Relaxed structures from a DFT study of H at the coincidence interface of Mo(110) with Si-terminated 3C-SiC(111)

They can include metastable forms and reference structures, such as a clean host or a free molecule. Learned potentials proposed many of the starting structures, and made any amorphous part.

A periodic cell (HMo128), relaxed in r2SCAN:
129
Lattice="12.6031 0 0 0 12.6031 0 0 0 12.6031" pbc="T T T"
Mo 0 -0.001 0.004
Mo 3.151 0 0.005
Mo 6.301 -0.001 0.004
Mo 9.452 -0.001 0.005
Mo 0.002 3.149 0.004
Mo 6.299 3.149 0.005
Mo 9.453 3.147 0.003
Mo 3.151 3.151 0.004
Mo 0.001 6.301 0.003
Mo 3.151 6.302 0.004
Mo 6.301 6.301 0.003
Mo 0.001 9.453 0.004
Mo 3.151 9.453 0.004
Mo 6.3 9.454 0.004
Mo 9.452 9.451 0.003
Mo 1.576 1.577 1.58
Mo 4.725 1.577 1.58
Mo 7.876 1.574 1.58
Mo 11.028 1.574 1.58
Mo 1.577 4.725 1.579
Mo 4.726 4.726 1.579
Mo 7.872 4.718 1.572
Mo 11.033 4.718 1.571
Mo 1.577 7.878 1.579
Mo 4.725 7.878 1.58
Mo 7.873 7.879 1.576
Mo 11.032 7.879 1.576
Mo 1.576 11.03 1.578
Mo 4.726 11.03 1.578
Mo 7.876 11.029 1.579
Mo 11.029 11.029 1.579
Mo 9.452 6.266 3.092
Mo 9.452 9.463 3.145
Mo 0 0.002 3.155
Mo 3.151 0.003 3.155
Mo 6.301 0.002 3.155
Mo 0.002 3.15 3.154
Mo 9.453 3.143 3.155
Mo 3.151 3.152 3.156
Mo 6.3 3.15 3.155
Mo 0.004 6.3 3.152
Mo 3.151 6.303 3.155
Mo 6.297 6.301 3.152
Mo 0.008 9.461 3.151
Mo 3.151 9.455 3.154
Mo 6.293 9.461 3.151
Mo 9.452 12.601 3.156
Mo 1.576 1.577 4.731
Mo 4.726 1.577 4.731
Mo 7.877 1.578 4.731
Mo 11.028 1.577 4.731
Mo 1.579 4.729 4.731
Mo 4.724 4.729 4.731
Mo 7.866 4.716 4.731
Mo 11.04 4.715 4.731
H 9.453 7.09 4.731
Mo 1.583 7.88 4.731
Mo 4.719 7.88 4.732
Mo 7.813 7.913 4.731
Mo 11.092 7.912 4.731
Mo 1.578 11.032 4.731
Mo 4.724 11.032 4.731
Mo 7.876 11.036 4.731
Mo 11.029 11.036 4.731
Mo 0.001 0.002 6.307
Mo 3.151 0.003 6.307
Mo 6.301 0.002 6.307
Mo 0.002 3.15 6.308
Mo 9.453 3.144 6.308
Mo 3.151 3.153 6.306
Mo 6.301 3.151 6.308
Mo 0.004 6.3 6.311
Mo 3.151 6.303 6.307
Mo 6.298 6.3 6.311
Mo 0.009 9.461 6.311
Mo 3.151 9.455 6.308
Mo 6.293 9.461 6.312
Mo 9.452 9.464 6.318
Mo 9.453 12.602 6.306
Mo 9.453 6.267 6.37
Mo 1.576 1.577 7.882
Mo 4.726 1.577 7.882
Mo 7.877 1.574 7.882
Mo 11.029 1.574 7.882
Mo 1.577 4.726 7.883
Mo 4.726 4.726 7.883
Mo 7.872 4.718 7.89
Mo 11.034 4.718 7.89
Mo 1.577 7.878 7.882
Mo 4.725 7.878 7.883
Mo 7.873 7.879 7.886
Mo 11.032 7.879 7.886
Mo 1.576 11.03 7.884
Mo 4.726 11.03 7.884
Mo 7.876 11.029 7.884
Mo 11.029 11.029 7.883
Mo 0.001 -0.001 9.458
Mo 3.151 0 9.457
Mo 6.301 -0.001 9.458
Mo 9.453 -0.001 9.458
Mo 0.003 3.15 9.457
Mo 6.3 3.149 9.458
Mo 9.453 3.147 9.459
Mo 3.151 3.151 9.458
Mo 0.001 6.301 9.459
Mo 3.151 6.301 9.458
Mo 6.301 6.301 9.459
Mo 9.453 6.299 9.465
Mo 0.002 9.454 9.459
Mo 3.151 9.453 9.458
Mo 6.301 9.454 9.458
Mo 9.453 9.45 9.46
Mo 1.575 1.576 11.033
Mo 4.727 1.576 11.033
Mo 7.877 1.573 11.033
Mo 11.028 1.573 11.032
Mo 1.577 4.726 11.033
Mo 4.726 4.726 11.033
Mo 7.876 4.724 11.033
Mo 11.03 4.723 11.032
Mo 1.577 7.878 11.033
Mo 4.725 7.878 11.033
Mo 7.876 7.877 11.033
Mo 11.029 7.876 11.033
Mo 1.576 11.028 11.033
Mo 4.726 11.028 11.033
Mo 7.877 11.027 11.033
Mo 11.028 11.027 11.033
Mo 9.453 6.299 12.6

A periodic cell (C40HMo70Si40), relaxed in r2SCAN with the first 32 atoms held:
151
Lattice="-2.7286 7.7175 0 -10.9142 0 0 0.1092 -0.5503 23.1472" pbc="T T T"
Si -10.949 0.038 20.033
Si -5.492 0.038 20.033
Si -10.917 6.227 20.016
Si -5.46 6.227 20.016
Si -8.182 1.572 20.094
Si -2.725 1.572 20.094
Si -10.912 3.148 20.081
Si -5.455 3.148 20.081
Si -8.202 4.701 20.083
Si -2.745 4.701 20.083
C -7.278 0.025 20.551
C -1.821 0.025 20.551
C -10.006 4.699 20.576
C -4.549 4.699 20.576
C -12.711 6.24 20.667
C -7.254 6.24 20.667
C -10.028 1.592 20.796
C -4.571 1.592 20.796
C -7.26 3.145 20.77
C -1.803 3.145 20.77
Mo -10.318 -0.107 22.623
Mo -4.861 -0.107 22.623
Mo -8.581 2.448 22.64
Mo -3.124 2.448 22.64
Mo -12.339 5.031 22.587
Mo -6.882 5.031 22.587
Mo -7.63 -0.115 22.688
Mo -2.173 -0.115 22.688
Mo -11.343 2.441 22.689
Mo -5.886 2.441 22.689
Mo -9.587 5.02 22.696
Mo -4.13 5.02 22.696
Mo -9.604 1.713 1.72
Mo -6.868 1.728 1.684
Mo -4.147 1.713 1.72
Mo -1.411 1.728 1.684
Mo -10.547 4.279 1.673
Mo -7.814 4.299 1.712
Mo -5.09 4.278 1.674
Mo -2.356 4.298 1.713
Mo -11.456 6.849 1.716
Mo -5.998 6.849 1.718
Mo -8.695 6.867 1.724
Mo -3.238 6.867 1.724
Mo -10.535 0.432 3.93
Mo -7.801 0.428 3.946
Mo -5.078 0.433 3.93
Mo -2.344 0.427 3.948
Mo -11.44 3.004 3.929
Mo -8.704 3.005 3.916
Mo -5.982 3.006 3.927
Mo -3.247 3.005 3.917
Mo -12.337 5.571 3.929
Mo -9.616 5.587 3.944
Mo -6.879 5.572 3.93
Mo -4.158 5.586 3.945
Mo -9.637 1.729 6.144
Mo -6.892 1.729 6.145
Mo -4.176 1.729 6.148
Mo -1.434 1.725 6.148
Mo -10.503 4.283 6.142
Mo -5.047 4.282 6.147
Mo -11.444 6.87 6.143
Mo -8.7 6.862 6.15
Mo -5.987 6.87 6.145
Mo -3.246 6.857 6.15
Mo -7.795 4.286 6.157
Mo -2.336 4.283 6.16
Mo -7.874 0.481 8.339
Mo -10.609 0.413 8.409
Mo -5.133 0.414 8.419
Mo -2.438 0.481 8.37
Mo -11.394 2.988 8.41
Mo -8.715 3.021 8.407
Mo -5.935 2.989 8.409
Mo -3.261 3.011 8.417
Mo -12.267 5.479 8.386
Mo -6.81 5.494 8.393
Mo -9.549 5.627 8.408
Mo -4.094 5.629 8.413
H -9.175 0.026 9.838
Mo -7.121 -0.095 10.642
Mo -1.682 -0.081 10.633
Mo -9.961 1.639 10.636
Mo -4.499 1.624 10.622
Mo -7.34 3.2 10.626
Mo -1.886 3.18 10.63
Mo -10.196 4.606 10.604
Mo -4.741 4.616 10.605
Mo -7.479 6.272 10.639
Mo -12.96 6.237 10.662
Si -8.23 1.591 12.523
Si -2.776 1.58 12.521
Si -10.993 3.129 12.532
Si -5.532 3.126 12.525
Si -8.271 4.683 12.519
Si -2.82 4.671 12.529
Si -10.984 6.207 12.524
Si -5.528 6.218 12.518
Si -10.972 0.053 12.565
Si -5.5 0.053 12.562
C -7.331 0.044 13.146
C -10.052 1.592 13.142
C -4.595 1.594 13.143
C -7.333 3.135 13.146
C -1.879 3.128 13.15
C -4.617 4.668 13.149
C -1.874 0.044 13.161
C -10.069 4.667 13.15
C -12.789 6.216 13.16
C -7.329 6.218 13.165
Si -7.319 0.043 15.041
Si -1.863 0.043 15.048
Si -10.045 1.592 15.041
Si -4.588 1.592 15.041
Si -7.321 3.132 15.039
Si -1.866 3.13 15.041
Si -10.048 4.674 15.042
Si -4.593 4.674 15.041
Si -12.771 6.214 15.046
Si -7.313 6.215 15.048
C -9.127 0.051 15.637
C -3.671 0.052 15.641
C -6.404 1.588 15.644
C -0.945 1.588 15.647
C -9.131 3.134 15.649
C -3.675 3.134 15.65
C -11.857 4.667 15.641
C -6.4 4.667 15.643
C -9.125 6.217 15.642
C -3.667 6.215 15.644
Si -9.114 0.049 17.54
Si -3.658 0.049 17.541
Si -11.846 4.672 17.543
Si -6.389 4.672 17.544
Si -9.119 6.215 17.549
Si -3.661 6.214 17.549
Si -6.396 1.592 17.555
Si -0.938 1.592 17.556
Si -9.122 3.138 17.56
Si -3.666 3.138 17.561
C -10.916 0.05 18.142
C -5.46 0.051 18.143
C -10.937 6.217 18.113
C -5.48 6.217 18.114
C -8.214 1.603 18.173
C -2.757 1.603 18.174
C -10.937 3.123 18.17
C -5.481 3.122 18.17
C -8.187 4.673 18.162
C -2.73 4.672 18.163

A periodic cell (C40HMo70Si40), relaxed in r2SCAN with the first 32 atoms held:
151
Lattice="-2.7286 7.7175 0 -10.9142 0 0 0.1092 -0.5503 23.1472" pbc="T T T"
Si -10.949 0.038 20.033
Si -5.492 0.038 20.033
Si -10.917 6.227 20.016
Si -5.46 6.227 20.016
Si -8.182 1.572 20.094
Si -2.725 1.572 20.094
Si -10.912 3.148 20.081
Si -5.455 3.148 20.081
Si -8.202 4.701 20.083
Si -2.745 4.701 20.083
C -7.278 0.025 20.551
C -1.821 0.025 20.551
C -10.006 4.699 20.576
C -4.549 4.699 20.576
C -12.711 6.24 20.667
C -7.254 6.24 20.667
C -10.028 1.592 20.796
C -4.571 1.592 20.796
C -7.26 3.145 20.77
C -1.803 3.145 20.77
Mo -10.318 -0.107 22.623
Mo -4.861 -0.107 22.623
Mo -8.581 2.448 22.64
Mo -3.124 2.448 22.64
Mo -12.339 5.031 22.587
Mo -6.882 5.031 22.587
Mo -7.63 -0.115 22.688
Mo -2.173 -0.115 22.688
Mo -11.343 2.441 22.689
Mo -5.886 2.441 22.689
Mo -9.587 5.02 22.696
Mo -4.13 5.02 22.696
Mo -9.606 1.715 1.72
Mo -6.869 1.73 1.684
Mo -4.148 1.715 1.72
Mo -1.412 1.73 1.684
Mo -10.549 4.28 1.674
Mo -7.815 4.3 1.713
Mo -5.091 4.28 1.673
Mo -2.357 4.3 1.712
Mo -11.456 6.851 1.718
Mo -8.697 6.868 1.724
Mo -6 6.851 1.717
Mo -3.239 6.869 1.725
Mo -10.537 0.435 3.931
Mo -7.805 0.43 3.947
Mo -5.08 0.435 3.929
Mo -2.346 0.431 3.947
Mo -11.442 3.007 3.929
Mo -8.707 3.008 3.917
Mo -5.984 3.008 3.928
Mo -3.249 3.008 3.916
Mo -12.338 5.575 3.93
Mo -9.62 5.591 3.945
Mo -6.881 5.576 3.93
Mo -4.16 5.591 3.943
Mo -9.638 1.733 6.147
Mo -6.895 1.73 6.144
Mo -4.179 1.732 6.145
Mo -1.438 1.731 6.147
Mo -10.508 4.288 6.146
Mo -5.047 4.29 6.141
Mo -8.707 6.863 6.149
Mo -5.99 6.877 6.144
Mo -7.801 4.29 6.154
Mo -2.34 4.289 6.158
Mo -11.446 6.878 6.151
Mo -3.247 6.865 6.15
Mo -10.594 0.418 8.422
Mo -5.124 0.398 8.412
Mo -7.906 0.496 8.377
Mo -2.435 0.485 8.371
Mo -11.399 2.993 8.409
Mo -8.731 3.026 8.41
Mo -5.935 3.014 8.376
Mo -3.262 3.016 8.413
Mo -12.273 5.497 8.393
Mo -6.82 5.504 8.384
Mo -9.56 5.637 8.413
Mo -4.097 5.638 8.41
H -6.291 1.509 9.729
Mo -1.667 -0.087 10.632
Mo -9.959 1.621 10.622
Mo -4.503 1.629 10.635
Mo -7.343 3.166 10.635
Mo -1.89 3.177 10.626
Mo -10.188 4.605 10.606
Mo -4.738 4.616 10.601
Mo -12.929 6.269 10.638
Mo -7.462 6.255 10.64
Mo -7.129 -0.121 10.662
Si -8.235 1.572 12.523
Si -2.767 1.577 12.525
Si -10.987 3.119 12.525
Si -5.526 3.129 12.533
Si -8.271 4.674 12.519
Si -2.812 4.676 12.516
Si -10.988 6.203 12.526
Si -5.523 6.215 12.518
Si -10.958 0.047 12.559
Si -5.491 0.038 12.568
C -10.05 1.587 13.145
C -4.591 1.589 13.142
C -7.331 3.123 13.142
C -1.873 3.128 13.145
C -10.069 4.66 13.149
C -4.609 4.667 13.148
C -7.322 0.035 13.151
C -1.865 0.04 13.158
C -12.786 6.211 13.165
C -7.322 6.206 13.168
Si -7.315 0.038 15.043
Si -1.858 0.04 15.046
Si -10.043 1.588 15.042
Si -4.585 1.589 15.041
Si -7.32 3.126 15.037
Si -1.862 3.128 15.038
Si -10.046 4.669 15.04
Si -4.588 4.672 15.04
Si -12.768 6.211 15.048
Si -7.309 6.209 15.05
C -9.124 0.047 15.638
C -3.668 0.048 15.64
C -6.401 1.584 15.644
C -0.944 1.585 15.647
C -9.129 3.13 15.649
C -3.672 3.131 15.648
C -11.854 4.663 15.642
C -6.397 4.661 15.642
C -9.122 6.211 15.644
C -3.665 6.213 15.645
Si -9.112 0.047 17.54
Si -3.656 0.047 17.541
Si -11.845 4.669 17.543
Si -6.387 4.668 17.543
Si -9.117 6.211 17.549
Si -3.66 6.212 17.55
Si -6.394 1.589 17.555
Si -0.937 1.59 17.556
Si -9.121 3.136 17.56
Si -3.664 3.136 17.56
C -10.915 0.049 18.142
C -5.458 0.049 18.142
C -10.935 6.215 18.114
C -5.479 6.215 18.113
C -8.213 1.601 18.173
C -2.756 1.601 18.174
C -10.936 3.121 18.17
C -5.479 3.12 18.17
C -8.185 4.67 18.162
C -2.728 4.67 18.163

A periodic cell (C40HMo70Si40), relaxed in r2SCAN with the first 32 atoms held:
151
Lattice="-2.7286 7.7175 0 -10.9142 0 0 0.1092 -0.5503 23.1472" pbc="T T T"
Si -10.949 0.038 20.033
Si -5.492 0.038 20.033
Si -10.917 6.227 20.016
Si -5.46 6.227 20.016
Si -8.182 1.572 20.094
Si -2.725 1.572 20.094
Si -10.912 3.148 20.081
Si -5.455 3.148 20.081
Si -8.202 4.701 20.083
Si -2.745 4.701 20.083
C -7.278 0.025 20.551
C -1.821 0.025 20.551
C -10.006 4.699 20.576
C -4.549 4.699 20.576
C -12.711 6.24 20.667
C -7.254 6.24 20.667
C -10.028 1.592 20.796
C -4.571 1.592 20.796
C -7.26 3.145 20.77
C -1.803 3.145 20.77
Mo -10.318 -0.107 22.623
Mo -4.861 -0.107 22.623
Mo -8.581 2.448 22.64
Mo -3.124 2.448 22.64
Mo -12.339 5.031 22.587
Mo -6.882 5.031 22.587
Mo -7.63 -0.115 22.688
Mo -2.173 -0.115 22.688
Mo -11.343 2.441 22.689
Mo -5.886 2.441 22.689
Mo -9.587 5.02 22.696
Mo -4.13 5.02 22.696
Mo -9.608 1.711 1.719
Mo -6.871 1.726 1.683
Mo -4.151 1.711 1.72
Mo -1.415 1.726 1.683
Mo -10.551 4.277 1.673
Mo -7.817 4.296 1.711
Mo -5.093 4.276 1.672
Mo -2.361 4.296 1.712
Mo -11.459 6.846 1.715
Mo -6.002 6.847 1.717
Mo -8.699 6.865 1.723
Mo -3.242 6.865 1.724
Mo -10.544 0.427 3.926
Mo -7.809 0.423 3.945
Mo -5.084 0.429 3.929
Mo -2.352 0.423 3.946
Mo -11.448 2.999 3.927
Mo -8.711 3.001 3.914
Mo -5.989 3.001 3.927
Mo -3.255 3.001 3.916
Mo -12.344 5.568 3.927
Mo -9.623 5.584 3.941
Mo -6.885 5.569 3.926
Mo -4.166 5.583 3.945
Mo -9.647 1.72 6.139
Mo -6.903 1.719 6.142
Mo -4.187 1.723 6.148
Mo -1.447 1.719 6.144
Mo -10.517 4.277 6.14
Mo -5.058 4.275 6.144
Mo -11.457 6.865 6.139
Mo -8.709 6.856 6.145
Mo -5.998 6.866 6.145
Mo -3.256 6.852 6.147
Mo -7.805 4.278 6.153
Mo -2.349 4.276 6.156
Mo -10.616 0.402 8.419
Mo -5.151 0.412 8.419
Mo -7.909 0.464 8.362
Mo -2.455 0.467 8.376
Mo -11.412 2.976 8.395
Mo -8.717 3.001 8.366
Mo -5.945 2.979 8.407
Mo -3.27 3.005 8.416
Mo -12.282 5.483 8.388
Mo -6.829 5.48 8.392
Mo -9.568 5.641 8.391
Mo -4.109 5.622 8.406
H -9.114 3.19 10.242
Mo -7.111 -0.067 10.624
Mo -1.663 -0.081 10.636
Mo -9.99 1.566 10.636
Mo -4.493 1.624 10.622
Mo -1.884 3.186 10.626
Mo -4.732 4.614 10.608
Mo -10.216 4.662 10.604
Mo -12.916 6.263 10.632
Mo -7.453 6.279 10.632
Mo -7.281 3.208 10.652
Si -8.22 1.575 12.519
Si -2.765 1.582 12.52
Si -10.991 3.129 12.527
Si -5.509 3.129 12.538
Si -8.251 4.701 12.53
Si -2.804 4.684 12.521
Si -10.978 6.227 12.521
Si -5.517 6.222 12.52
Si -10.956 0.044 12.566
Si -5.493 0.057 12.557
C -10.042 1.597 13.139
C -4.581 1.594 13.148
C -7.326 3.136 13.14
C -1.872 3.133 13.149
C -10.058 4.67 13.142
C -7.314 0.046 13.159
C -1.861 0.046 13.16
C -4.602 4.675 13.151
C -12.777 6.218 13.17
C -7.316 6.228 13.171
Si -7.31 0.046 15.047
Si -1.854 0.045 15.048
Si -10.038 1.593 15.04
Si -4.579 1.593 15.045
Si -7.314 3.133 15.036
Si -1.859 3.132 15.041
Si -10.041 4.676 15.038
Si -4.583 4.678 15.043
Si -12.763 6.216 15.052
Si -7.305 6.219 15.053
C -9.12 0.054 15.641
C -3.662 0.054 15.644
C -6.396 1.591 15.646
C -0.939 1.59 15.647
C -9.125 3.135 15.646
C -11.849 4.668 15.642
C -6.393 4.668 15.641
C -9.118 6.217 15.645
C -3.66 6.218 15.647
C -3.668 3.136 15.651
Si -9.11 0.051 17.541
Si -3.653 0.051 17.543
Si -11.842 4.672 17.544
Si -6.385 4.672 17.544
Si -9.115 6.215 17.55
Si -6.392 1.594 17.556
Si -0.934 1.593 17.556
Si -9.118 3.139 17.559
Si -3.661 3.139 17.562
Si -3.657 6.215 17.551
C -10.913 0.052 18.143
C -5.456 0.052 18.143
C -10.933 6.218 18.114
C -5.476 6.218 18.114
C -8.211 1.605 18.173
C -2.753 1.605 18.175
C -10.933 3.123 18.17
C -5.477 3.123 18.171
C -8.183 4.673 18.162
C -2.726 4.673 18.163

A periodic cell (C40HMo70Si40), relaxed in r2SCAN with the first 32 atoms held:
151
Lattice="-2.7286 7.7175 0 -10.9142 0 0 0.1092 -0.5503 23.1472" pbc="T T T"
Si -10.949 0.038 20.033
Si -5.492 0.038 20.033
Si -10.917 6.227 20.016
Si -5.46 6.227 20.016
Si -8.182 1.572 20.094
Si -2.725 1.572 20.094
Si -10.912 3.148 20.081
Si -5.455 3.148 20.081
Si -8.202 4.701 20.083
Si -2.745 4.701 20.083
C -7.278 0.025 20.551
C -1.821 0.025 20.551
C -10.006 4.699 20.576
C -4.549 4.699 20.576
C -12.711 6.24 20.667
C -7.254 6.24 20.667
C -10.028 1.592 20.796
C -4.571 1.592 20.796
C -7.26 3.145 20.77
C -1.803 3.145 20.77
Mo -10.318 -0.107 22.623
Mo -4.861 -0.107 22.623
Mo -8.581 2.448 22.64
Mo -3.124 2.448 22.64
Mo -12.339 5.031 22.587
Mo -6.882 5.031 22.587
Mo -7.63 -0.115 22.688
Mo -2.173 -0.115 22.688
Mo -11.343 2.441 22.689
Mo -5.886 2.441 22.689
Mo -9.587 5.02 22.696
Mo -4.13 5.02 22.696
Mo -9.606 1.716 1.72
Mo -6.869 1.73 1.685
Mo -4.148 1.716 1.721
Mo -1.411 1.73 1.684
Mo -10.548 4.281 1.673
Mo -7.814 4.301 1.712
Mo -5.091 4.281 1.673
Mo -2.357 4.3 1.712
Mo -11.456 6.852 1.716
Mo -8.695 6.869 1.724
Mo -5.998 6.852 1.718
Mo -3.239 6.869 1.724
Mo -10.536 0.439 3.93
Mo -7.801 0.435 3.945
Mo -5.078 0.436 3.931
Mo -2.347 0.432 3.947
Mo -11.441 3.009 3.929
Mo -8.705 3.01 3.916
Mo -5.982 3.009 3.929
Mo -3.249 3.008 3.916
Mo -12.337 5.577 3.929
Mo -9.616 5.594 3.942
Mo -6.88 5.577 3.93
Mo -4.159 5.593 3.945
Mo -9.637 1.737 6.148
Mo -6.894 1.733 6.146
Mo -4.177 1.736 6.148
Mo -10.5 4.288 6.141
Mo -5.05 4.292 6.143
Mo -11.443 6.879 6.144
Mo -8.7 6.868 6.148
Mo -5.985 6.878 6.148
Mo -1.437 1.736 6.151
Mo -7.797 4.29 6.154
Mo -2.342 4.292 6.153
Mo -3.251 6.871 6.151
Mo -12.283 5.536 8.33
Mo -10.595 0.425 8.423
Mo -5.138 0.423 8.422
Mo -7.888 0.494 8.373
Mo -2.438 0.5 8.389
Mo -11.395 3.001 8.39
Mo -8.72 3.019 8.415
Mo -5.939 2.996 8.407
Mo -3.272 3.021 8.407
Mo -6.818 5.501 8.39
Mo -9.538 5.647 8.4
Mo -4.099 5.641 8.412
H -11.972 4.695 10.064
Mo -7.122 -0.088 10.632
Mo -1.669 -0.089 10.648
Mo -9.948 1.616 10.618
Mo -4.509 1.612 10.623
Mo -1.908 3.079 10.645
Mo -7.341 3.176 10.627
Mo -10.152 4.602 10.612
Mo -4.731 4.597 10.606
Mo -7.461 6.274 10.636
Mo -12.962 6.291 10.652
Si -8.227 1.574 12.519
Si -2.778 1.561 12.535
Si -10.981 3.11 12.528
Si -5.531 3.114 12.527
Si -8.263 4.673 12.52
Si -2.826 4.663 12.517
Si -10.971 6.219 12.519
Si -5.526 6.208 12.52
Si -5.501 0.044 12.562
Si -10.961 0.051 12.57
C -10.044 1.584 13.149
C -4.593 1.583 13.15
C -7.331 3.123 13.146
C -1.873 3.122 13.144
C -10.068 4.662 13.145
C -4.617 4.658 13.148
C -12.781 6.201 13.146
C -7.321 0.04 13.16
C -1.867 0.031 13.166
C -7.327 6.21 13.165
Si -7.316 0.038 15.047
Si -10.042 1.587 15.045
Si -4.587 1.585 15.046
Si -7.32 3.125 15.039
Si -1.863 3.125 15.038
Si -10.046 4.669 15.038
Si -4.591 4.667 15.041
Si -12.767 6.206 15.039
Si -7.311 6.209 15.049
Si -1.86 0.036 15.051
C -9.126 0.044 15.637
C -3.669 0.046 15.643
C -6.402 1.584 15.649
C -0.944 1.583 15.647
C -9.129 3.13 15.649
C -3.673 3.129 15.649
C -11.855 4.661 15.638
C -6.398 4.661 15.642
C -9.122 6.21 15.644
C -3.663 6.208 15.642
Si -9.114 0.045 17.54
Si -3.656 0.046 17.543
Si -11.845 4.669 17.542
Si -6.388 4.668 17.544
Si -9.117 6.21 17.549
Si -3.659 6.21 17.549
Si -6.395 1.589 17.557
Si -0.938 1.589 17.556
Si -9.121 3.135 17.561
Si -3.664 3.135 17.561
C -10.916 0.048 18.142
C -5.459 0.048 18.143
C -10.936 6.214 18.113
C -5.478 6.214 18.113
C -8.214 1.6 18.173
C -2.756 1.601 18.174
C -10.936 3.12 18.17
C -5.479 3.12 18.171
C -8.185 4.67 18.163
C -2.728 4.669 18.162

A periodic cell (C40HMo70Si40), relaxed in r2SCAN with the first 32 atoms held:
151
Lattice="-2.7286 7.7175 0 -10.9142 0 0 0.1092 -0.5503 23.1472" pbc="T T T"
Si -10.949 0.038 20.033
Si -5.492 0.038 20.033
Si -10.917 6.227 20.016
Si -5.46 6.227 20.016
Si -8.182 1.572 20.094
Si -2.725 1.572 20.094
Si -10.912 3.148 20.081
Si -5.455 3.148 20.081
Si -8.202 4.701 20.083
Si -2.745 4.701 20.083
C -7.278 0.025 20.551
C -1.821 0.025 20.551
C -10.006 4.699 20.576
C -4.549 4.699 20.576
C -12.711 6.24 20.667
C -7.254 6.24 20.667
C -10.028 1.592 20.796
C -4.571 1.592 20.796
C -7.26 3.145 20.77
C -1.803 3.145 20.77
Mo -10.318 -0.107 22.623
Mo -4.861 -0.107 22.623
Mo -8.581 2.448 22.64
Mo -3.124 2.448 22.64
Mo -12.339 5.031 22.587
Mo -6.882 5.031 22.587
Mo -7.63 -0.115 22.688
Mo -2.173 -0.115 22.688
Mo -11.343 2.441 22.689
Mo -5.886 2.441 22.689
Mo -9.587 5.02 22.696
Mo -4.13 5.02 22.696
Mo -9.609 1.712 1.72
Mo -6.872 1.727 1.683
Mo -4.152 1.712 1.72
Mo -1.415 1.727 1.684
Mo -10.552 4.277 1.672
Mo -7.818 4.297 1.713
Mo -5.095 4.278 1.673
Mo -2.362 4.297 1.712
Mo -11.46 6.848 1.716
Mo -6.003 6.847 1.716
Mo -8.7 6.866 1.724
Mo -3.243 6.866 1.724
Mo -10.545 0.431 3.928
Mo -7.811 0.427 3.946
Mo -5.086 0.431 3.928
Mo -2.353 0.426 3.948
Mo -11.449 3.001 3.926
Mo -8.714 3.004 3.915
Mo -5.99 3.002 3.929
Mo -3.256 3.003 3.915
Mo -12.345 5.57 3.929
Mo -9.625 5.586 3.942
Mo -6.887 5.57 3.929
Mo -4.167 5.585 3.944
Mo -9.649 1.725 6.146
Mo -6.908 1.725 6.143
Mo -1.451 1.721 6.146
Mo -10.52 4.279 6.141
Mo -5.057 4.278 6.142
Mo -11.462 6.871 6.142
Mo -8.713 6.86 6.144
Mo -5.998 6.866 6.143
Mo -4.189 1.721 6.15
Mo -7.808 4.279 6.155
Mo -2.353 4.279 6.155
Mo -3.257 6.858 6.153
Mo -10.615 0.413 8.422
Mo -5.155 0.417 8.41
Mo -7.92 0.483 8.373
Mo -2.462 0.471 8.388
Mo -11.411 2.981 8.405
Mo -8.734 3.015 8.409
Mo -5.948 2.982 8.405
Mo -3.271 3.009 8.413
Mo -12.286 5.485 8.383
Mo -6.812 5.485 8.377
Mo -9.581 5.621 8.36
Mo -4.112 5.628 8.409
H -9.183 6.078 10.196
Mo -1.657 -0.077 10.642
Mo -9.947 1.614 10.619
Mo -4.494 1.615 10.618
Mo -7.335 3.175 10.622
Mo -1.889 3.169 10.627
Mo -10.244 4.555 10.615
Mo -4.73 4.609 10.606
Mo -12.9 6.284 10.627
Mo -7.367 6.287 10.64
Mo -7.132 0.012 10.653
Si -8.221 1.588 12.527
Si -2.766 1.579 12.525
Si -10.985 3.112 12.535
Si -5.516 3.124 12.526
Si -8.243 4.675 12.522
Si -2.801 4.682 12.514
Si -10.981 6.23 12.516
Si -5.508 6.22 12.527
Si -10.947 0.05 12.562
Si -5.485 0.056 12.561
C -10.038 1.591 13.149
C -4.58 1.594 13.15
C -1.868 3.13 13.149
C -10.054 4.675 13.124
C -4.599 4.669 13.147
C -7.311 0.046 13.161
C -1.854 0.045 13.161
C -7.317 3.131 13.15
C -12.776 6.217 13.165
C -7.317 6.219 13.168
Si -7.309 0.045 15.047
Si -1.851 0.044 15.048
Si -10.036 1.591 15.046
Si -4.579 1.593 15.045
Si -7.311 3.132 15.042
Si -1.858 3.131 15.041
Si -10.04 4.676 15.029
Si -4.582 4.674 15.04
Si -12.761 6.215 15.048
Si -7.304 6.216 15.05
C -9.118 0.051 15.642
C -3.661 0.052 15.642
C -6.395 1.589 15.649
C -0.938 1.589 15.649
C -9.124 3.137 15.646
C -11.847 4.667 15.638
C -6.39 4.668 15.643
C -9.117 6.215 15.642
C -3.658 6.216 15.646
C -3.667 3.135 15.652
Si -9.109 0.049 17.542
Si -3.652 0.049 17.542
Si -11.84 4.672 17.542
Si -6.383 4.672 17.544
Si -9.114 6.213 17.548
Si -6.391 1.592 17.557
Si -0.934 1.593 17.557
Si -9.118 3.14 17.559
Si -3.66 3.139 17.562
Si -3.656 6.214 17.55
C -10.912 0.051 18.143
C -5.456 0.05 18.142
C -10.932 6.217 18.113
C -5.475 6.218 18.114
C -8.21 1.604 18.173
C -2.753 1.604 18.175
C -10.933 3.123 18.17
C -5.476 3.123 18.171
C -8.182 4.673 18.162
C -2.724 4.673 18.162
